Relaxed structures: amorphous Sn45In32Ga23 oxide

A learned potential made each cell by melting and quenching, and DFT then relaxed it at 0 K.

A cell of the glass, with its volume free (Ga8In12O64Sn17), relaxed in r2SCAN+rVV10:
101
Lattice="10.7547 0 0 0 10.7547 0 0 0 10.7547" pbc="T T T"
In 8.669 10.723 0.027
O 10.097 9.055 0.111
Sn 1.198 9.887 0.123
Sn 3.596 2.672 0.306
O 4.981 4.234 0.264
O 10.664 0.765 0.386
O 9.166 6.642 0.423
O 2.031 8.052 0.482
O 4.562 9.367 0.585
Sn 9.527 4.733 0.943
O 7.435 9.064 1.144
O 7.531 4.737 1.191
O 0.757 5.475 1.266
O 3.566 6.277 1.456
O 7.636 0.904 1.704
In 6.773 2.919 1.662
O 10.542 3.041 1.659
Sn 5.634 5.921 1.7
O 4.9 1.875 1.832
Ga 8.587 7.812 1.773
Sn 3.402 8.4 2.048
In 5.857 10.437 1.955
O 2.425 2.985 2.107
O 1.708 10.06 2.098
In 0.995 1.312 2.373
O 5.244 7.709 2.677
Sn 0.876 4.281 2.95
O 7.463 6.785 2.962
O 10.229 0.093 3.136
O 5.474 4.444 3.063
O 9.71 5.017 3.073
O 4.201 10.033 3.138
O 9.858 7.869 3.157
Sn 8.492 0.82 3.545
O 8 2.751 3.489
In 3.959 2.882 3.58
O 2.314 7.973 3.715
In 0.543 9.178 3.891
O 7.148 10.129 3.905
O 2.25 4.972 4.162
Ga 6.306 7.954 4.22
O 2.516 1.451 4.318
Sn 8.997 6.414 4.367
O 0.218 2.834 4.453
Ga 5.842 4.957 4.873
Ga 2.079 6.607 4.956
In 3.781 10.652 5.049
Sn 9.086 3.43 5.098
O 7.656 4.894 5.2
O 5.289 6.659 5.21
O 5.482 1.193 5.318
O 7.934 7.807 5.296
O 4.615 3.675 5.388
O 8.715 1.365 5.527
O 10.223 5.273 5.539
O 5.478 9.14 5.593
O 0.623 7.611 5.667
Ga 6.707 10.645 5.707
O 0.518 10.415 5.76
In 1.471 2.056 6.099
O 2.996 9.235 6.429
O 2.979 6.51 6.613
Ga 4.987 2.475 6.785
Sn 4.493 7.877 6.871
O 3.421 1.35 6.951
O 7.728 10.053 7.046
Sn 1.101 8.979 7.071
In 9.575 0.329 7.226
O 9.429 3.441 7.154
O 1.487 4.103 7.237
In 7.722 7.927 7.303
Sn 10.54 5.128 7.584
O 6.628 2.074 7.663
Ga 3.008 4.984 7.739
O 0.666 1.371 7.869
O 4.568 4.037 7.912
O 9.194 6.515 7.894
O 5.881 6.945 7.937
O 10.1 9.036 7.993
O 4.784 9.261 8.477
In 3.378 0.132 8.698
O 7.317 4.843 8.691
Sn 8.22 3.132 8.76
O 1.8 9.57 8.917
O 9 1.237 9.028
O 0.715 6.385 9.136
O 3.533 6.072 9.198
Ga 6.229 1.361 9.328
Sn 5.524 5.284 9.266
O 7.868 8.389 9.313
O 4.477 1.718 9.509
Sn 9.763 7.605 9.509
O 9.904 3.963 9.742
In 0.577 2.286 9.783
O 2.172 3.797 10.133
Sn 6.009 8.685 10.06
O 6.636 10.6 10.145
O 7.185 2.527 10.379
O 2.335 0.98 10.561
Sn 2.177 6.02 10.713
O 5.954 6.752 10.655

A cell of the glass, with its volume free (Ga8In12O62Sn16), relaxed in r2SCAN+rVV10:
98
Lattice="10.8053 0 0 0 10.8053 0 0 0 10.8053" pbc="T T T"
O 7.484 4.51 0.11
O 3.456 2.309 0.27
O 8.792 2.303 0.647
O 8.493 10.446 0.812
In 1.254 8.582 0.886
O 2.366 5.219 1.032
O 2.768 10.523 0.967
Sn 7.111 1.102 1.155
O 5.298 0.27 1.305
O 0.068 4.262 1.31
Sn 3.993 6.564 1.257
O 5.168 8.339 1.483
O 10.795 0.909 1.614
O 8.265 6.319 1.893
Sn 3.648 1.226 2.055
O 5.221 5.19 2.144
Sn 7.227 4.571 2.231
Sn 10.073 2.661 2.269
O 2.655 7.646 2.334
O 6.788 2.528 2.578
Ga 1.249 4.821 2.689
O 0.66 9.36 2.69
In 9.593 10.287 2.788
O 7.307 10.752 3.02
O 8.959 4.097 3.234
In 5.612 9.507 3.241
O 3.678 10.393 3.425
Ga 2.311 9.157 3.456
O 4.052 2.473 3.556
O 0.507 6.267 3.6
In 9.324 6.544 3.644
O 0.582 3.219 3.715
O 2.742 4.936 3.69
O 9.354 1.412 3.839
O 9.086 8.667 3.93
Sn 4.605 4.579 4.065
O 6.585 4.674 4.333
Sn 7.379 1.42 4.444
O 4.305 6.524 4.815
O 6.327 8.572 4.919
O 5.616 0.677 5.016
In 2.114 6.465 5
Ga 10.001 3.101 5.055
O 2.073 8.52 5.148
O 8.272 6.653 5.434
Ga 4.25 1.803 5.51
O 8.053 2.8 5.699
Sn 8.339 8.658 5.784
O 2.728 0.836 5.866
O 4.249 3.661 5.881
O 9.736 4.664 6.033
O 7.936 10.789 6.03
Sn 7.692 4.78 6.216
Sn 5.283 7.447 6.29
O 10.712 2.012 6.384
O 1.654 5.014 6.443
O 10.102 9.248 6.718
In 2.384 9.658 6.839
O 4.388 9.143 6.949
Ga 1.588 1.734 6.995
O 6.223 5.865 7.064
In 5.961 10.512 7.111
In 9.605 0.452 7.265
O 5.24 1.586 7.423
O 6.998 8.579 7.37
Sn 3.326 4.511 7.512
O 3.796 6.515 7.484
In 10.783 5.299 7.703
O 1.127 0.186 7.952
O 1.643 8.082 8.095
O 2.574 2.725 8.185
O 7.716 4.208 8.246
O 9.606 6.888 8.173
Sn 10.593 8.507 8.728
O 9.081 1.589 8.944
O 4.746 4.024 8.882
O 2.001 5.334 9.05
Ga 2.964 7.03 9.072
O 9.01 9.742 9.068
In 6.245 5.487 9.243
Ga 7.48 8.7 9.217
O 3.882 0.173 9.305
Sn 4.708 2.078 9.31
O 10.214 4.51 9.592
O 6.097 9.807 9.598
Ga 8.166 3.108 9.672
In 2.024 0.68 9.978
O 7.441 7.073 9.96
O 4.544 6.42 10.145
O 6.532 1.991 10.193
O 0.688 2.182 10.213
O 0.478 10.012 10.241
O 2.964 8.316 10.432
Sn 9.88 0.658 10.545
Sn 1.256 4.095 10.477
O 10.725 7.44 10.595
In 9.125 6.073 10.689
Sn 4.515 9.618 10.791

A cell of the glass, with its volume free (Ga8In12O64Sn17), relaxed in r2SCAN+rVV10:
101
Lattice="10.9983 0 0 0 10.9983 0 0 0 10.9983" pbc="T T T"
In 1.699 7.343 0.146
O 0.037 2.591 0.253
In 5.142 9.314 0.46
O 8.374 3.424 0.57
O 3.816 7.703 0.565
O 1.958 5.339 0.69
Sn 7.056 1.517 0.807
O 2.845 2.772 0.787
Sn 6.628 4.477 1.139
O 9.03 8.003 1.304
Sn 2.534 0.908 1.432
O 5.81 0.061 1.52
O 0.593 0.509 1.639
Ga 3.117 4.336 1.721
O 1.072 8.488 1.745
O 3.391 10.079 1.821
O 4.783 5.06 1.865
Ga 4.676 6.877 1.94
O 8.54 0.948 2.041
In 10.361 9.67 2.023
In 10.207 2.219 2.261
O 5.952 8.216 2.277
O 6.417 2.853 2.352
O 7.529 5.674 2.662
O 10.166 4.188 2.925
Sn 7.88 7.741 2.931
Ga 2.403 8.681 3.019
O 3.507 1.292 3.172
O 3.281 7.016 3.211
Sn 4.843 10.681 3.234
O 8.735 9.541 3.331
O 2.668 4.103 3.495
O 10.322 0.653 3.895
O 9.57 6.903 3.926
Ga 8.863 5.131 4.01
Sn 8.336 0.324 4.154
In 6.225 3.261 4.339
O 3.712 9.461 4.298
O 0.889 2.639 4.38
Ga 0.379 4.393 4.366
O 1.03 8.938 4.361
O 5.055 5.042 4.51
O 6.304 10.975 4.509
O 8.069 2.246 4.624
Sn 3.19 5.677 4.749
Sn 2.859 2.386 4.767
O 1.201 6.009 4.781
O 7.172 7.911 4.887
Ga 0.024 7.464 4.969
O 7.484 4.687 5.309
Ga 0.104 1.275 5.435
O 4.759 2.13 5.367
O 10.002 4.64 5.551
In 6.138 6.287 5.745
O 1.9 0.801 5.757
In 2.365 9.759 5.841
O 8.809 10.449 5.969
O 2.828 3.976 6.09
O 4.047 6.734 6.251
In 5.618 0.525 6.502
In 8.692 3.317 6.495
Sn 8.256 8.602 6.549
O 10.217 7.942 6.573
O 10.063 1.764 6.792
O 1.788 8.038 6.901
O 7.234 1.73 7.185
O 3.838 10.426 7.157
O 7.37 6.91 7.286
O 6.675 9.832 7.328
Sn 3.713 3.651 7.845
In 8.718 0.413 7.966
O 5.574 4.494 7.986
O 4.632 1.801 8.129
Sn 3.289 7.079 8.086
Sn 0.358 8.631 8.281
O 9.202 9.335 8.446
O 0.925 10.613 8.473
O 8.098 4 8.583
Sn 3.082 0.446 8.749
O 2.292 2.442 8.733
O 5.162 7.46 8.671
O 2.886 5.227 8.785
Ga 5.793 9.225 8.784
In 6.464 2.592 8.965
Sn 6.802 5.968 8.99
O 9.787 1.637 9.303
O 10.995 4.663 9.286
O 2.276 8.199 9.341
O 8.544 6.513 9.713
O 4.556 10.317 9.681
O 7.311 0.88 9.913
Sn 9.555 3.593 9.964
O 10.864 7.797 10.007
In 1.614 3.861 10.218
Sn 8.885 8.355 10.345
O 6.891 8.927 10.273
Sn 0.113 0.604 10.351
O 2.146 0.382 10.543
O 6.126 5.842 10.826
O 5.818 2.951 10.903
O 9.897 10.177 10.996

A cell of the glass, with its volume free (Ga9In11O62Sn16), relaxed in r2SCAN+rVV10:
98
Lattice="10.6866 0 0 0 10.6866 0 0 0 10.6866" pbc="T T T"
Ga 2.227 0.925 0.025
O 2.668 5.774 0.149
In 4.294 7.219 0.148
O 8.551 10.28 0.274
O 2.351 2.786 0.453
Ga 5.024 2.916 0.528
O 6.408 1.565 0.719
Sn 1.119 7.361 0.703
O 0.1 9.15 0.669
Sn 7.281 5.524 0.818
O 9.11 2.134 0.914
In 10.333 3.939 1.23
Ga 7.9 8.643 1.261
O 6.162 3.972 1.579
O 6.126 8.965 1.635
Sn 5.218 0.07 1.666
O 1.556 0.557 1.776
O 0.539 5.79 1.851
In 9.931 0.105 1.985
O 4.317 1.925 2.013
O 4.189 6.65 2.167
Sn 7.632 2.435 2.441
O 8.556 4.396 2.385
O 7.368 6.773 2.395
Sn 2.488 2.539 2.511
O 1.675 7.967 2.622
O 8.79 9.188 2.759
O 3.987 9.665 2.762
O 0.655 3.14 2.942
O 6.543 0.69 3.094
In 2.365 5.999 3.108
O 3.409 4.169 3.24
Sn 2.114 9.813 3.245
In 5.523 7.616 3.291
O 9.138 1.464 3.426
Ga 8.131 5.6 3.782
O 0.268 10.247 4.005
O 2.364 1.339 4.165
O 6.96 2.938 4.317
In 5.095 3.936 4.374
In 0.192 1.753 4.534
O 6.38 5.637 4.534
O 9.329 6.95 4.481
Ga 8.476 8.629 4.455
O 6.667 8.387 4.836
Ga 6.114 0.916 4.866
O 1.683 5.359 5.055
O 3.974 7.084 5.197
O 8.846 4.638 5.291
O 2.398 9.498 5.275
O 4.847 10.263 5.297
O 4.716 2.085 5.469
Sn 10.507 5.836 5.76
Sn 3.224 0.641 5.902
Ga 8.179 2.866 5.897
O 9.166 9.553 5.913
O 7.518 1.056 6.041
Sn 0.496 9.468 6.039
Sn 5.053 8.469 6.236
O 9.977 2.462 6.265
Ga 3.162 5.706 6.257
O 4.589 4.514 6.404
O 0.734 7.509 6.419
O 1.175 0.787 6.454
In 6.768 5.471 6.622
Ga 8.013 10.395 7.219
O 7.079 3.541 7.262
O 10.609 4.855 7.444
O 6.314 9.578 7.43
O 5.748 7.02 7.474
In 5.135 2.754 7.679
O 3.667 9.011 7.667
O 3.81 1.041 7.777
Sn 0.369 1.949 7.944
O 2.024 3.002 8.04
O 2.701 5.866 8.042
O 8.242 6.338 7.961
O 0.692 9.47 8.077
In 1.986 7.814 8.341
O 9.253 0.87 8.385
O 8.497 9.075 8.542
O 6.277 1.189 8.757
Sn 4.88 10.328 8.788
Sn 7.025 7.674 8.961
Sn 9.746 5.532 9.058
Sn 2.414 4.295 9.526
O 4.427 3.535 9.583
O 0.194 7.11 9.564
Sn 10.086 9.746 9.572
O 0.706 0.841 9.7
O 0.37 4.168 9.939
O 5.562 8.769 9.855
In 7.937 1.441 9.98
O 5.95 6.143 10.139
O 8.552 4.541 10.336
O 2.581 8.354 10.344
O 3.975 0.269 10.568
O 8.227 7.341 10.666

A cell of the glass, with its volume free (Ga8In12O62Sn16), relaxed in r2SCAN+rVV10:
98
Lattice="10.7615 0 0 0 10.7615 0 0 0 10.7615" pbc="T T T"
Ga 8.293 5.164 0.014
O 3.751 2.148 0.078
O 5.325 10.472 0.063
In 0.712 0.075 0.236
O 7.047 7.937 0.22
Sn 9.345 8.161 0.288
O 9.746 6.214 0.548
O 0.491 8.833 0.621
Ga 2.304 7.995 0.708
O 3.971 5.215 0.781
O 10.16 1.422 0.87
Sn 5.494 6.697 0.879
O 8.685 3.579 1.015
O 1.234 4.057 1.024
Sn 7.003 9.823 1.014
Sn 3.727 0.391 1.206
O 7.033 5.444 1.315
O 7.28 0.967 1.71
O 5.571 3.335 1.708
O 1.863 0.922 1.917
O 8.686 9.072 1.945
Ga 2.547 4.961 1.977
O 1.864 6.685 1.96
O 3.004 9.321 2.012
In 10.601 2.967 2.155
Sn 7.318 3.805 2.616
O 5.87 9.652 2.697
O 4.423 1.103 2.949
O 5.214 6.932 2.885
Ga 4.566 2.957 3.318
O 2.97 3.802 3.352
Sn 6.376 0.622 3.606
In 4.214 8.664 3.633
O 8.94 3.136 3.696
O 0.469 4.543 3.717
Sn 1.611 0.179 3.779
In 1.024 7.432 3.778
O 0.319 9.444 3.754
O 0.199 1.675 3.935
O 9.831 7.067 3.939
O 6.295 2.614 4.019
O 7.513 5.307 3.958
In 9.018 8.977 4.014
O 8.202 0.201 4.428
O 2.878 7.082 4.454
In 9.456 5.185 4.636
O 7.177 8.21 4.667
Sn 6.12 6.452 4.772
O 2.563 1.647 4.907
Sn 1.491 3.319 4.923
O 2.886 9.83 4.928
O 4.962 4.893 5.101
Sn 9.276 1.712 5.253
O 5.541 10.633 5.348
O 4.926 7.987 5.684
O 2.243 4.516 6.249
In 3.695 0.55 6.286
O 10.698 2.885 6.279
O 4.849 2.423 6.412
Sn 3.018 7.511 6.395
Sn 6.565 9.182 6.388
O 10.101 0.305 6.495
O 8.083 2.828 6.589
O 1.057 7.578 6.589
O 9.579 5.503 6.65
Sn 4.084 4.237 6.773
O 6.861 6.322 6.906
O 8.472 8.523 6.861
O 7.213 0.029 7.479
O 3.99 6.138 7.573
Ga 8.624 6.776 7.624
O 2.117 1.494 7.731
In 6.442 1.918 7.663
Ga 0.312 1.259 7.787
Sn 9.525 3.813 7.815
O 3.026 8.988 7.846
In 8.999 10.066 8.201
O 4.585 0.527 8.277
Ga 5.646 6.609 8.273
O 5.805 8.484 8.279
In 0.955 8.412 8.462
O 4.084 3.514 8.72
O 9.513 1.92 8.756
O 0.431 4.073 8.823
O 0.259 10.382 8.906
O 8.448 5.189 8.95
O 9.614 7.871 9.021
Ga 3.332 1.744 9.072
Sn 4.356 9.49 9.303
O 6.666 2.649 9.677
O 5.832 5.625 9.813
O 1.755 7.091 9.855
O 2.732 10.544 10.228
In 0.706 5.385 10.282
O 8.444 10.209 10.286
Sn 5.057 3.749 10.514
In 8.361 1.699 10.661
O 4.133 7.963 10.717
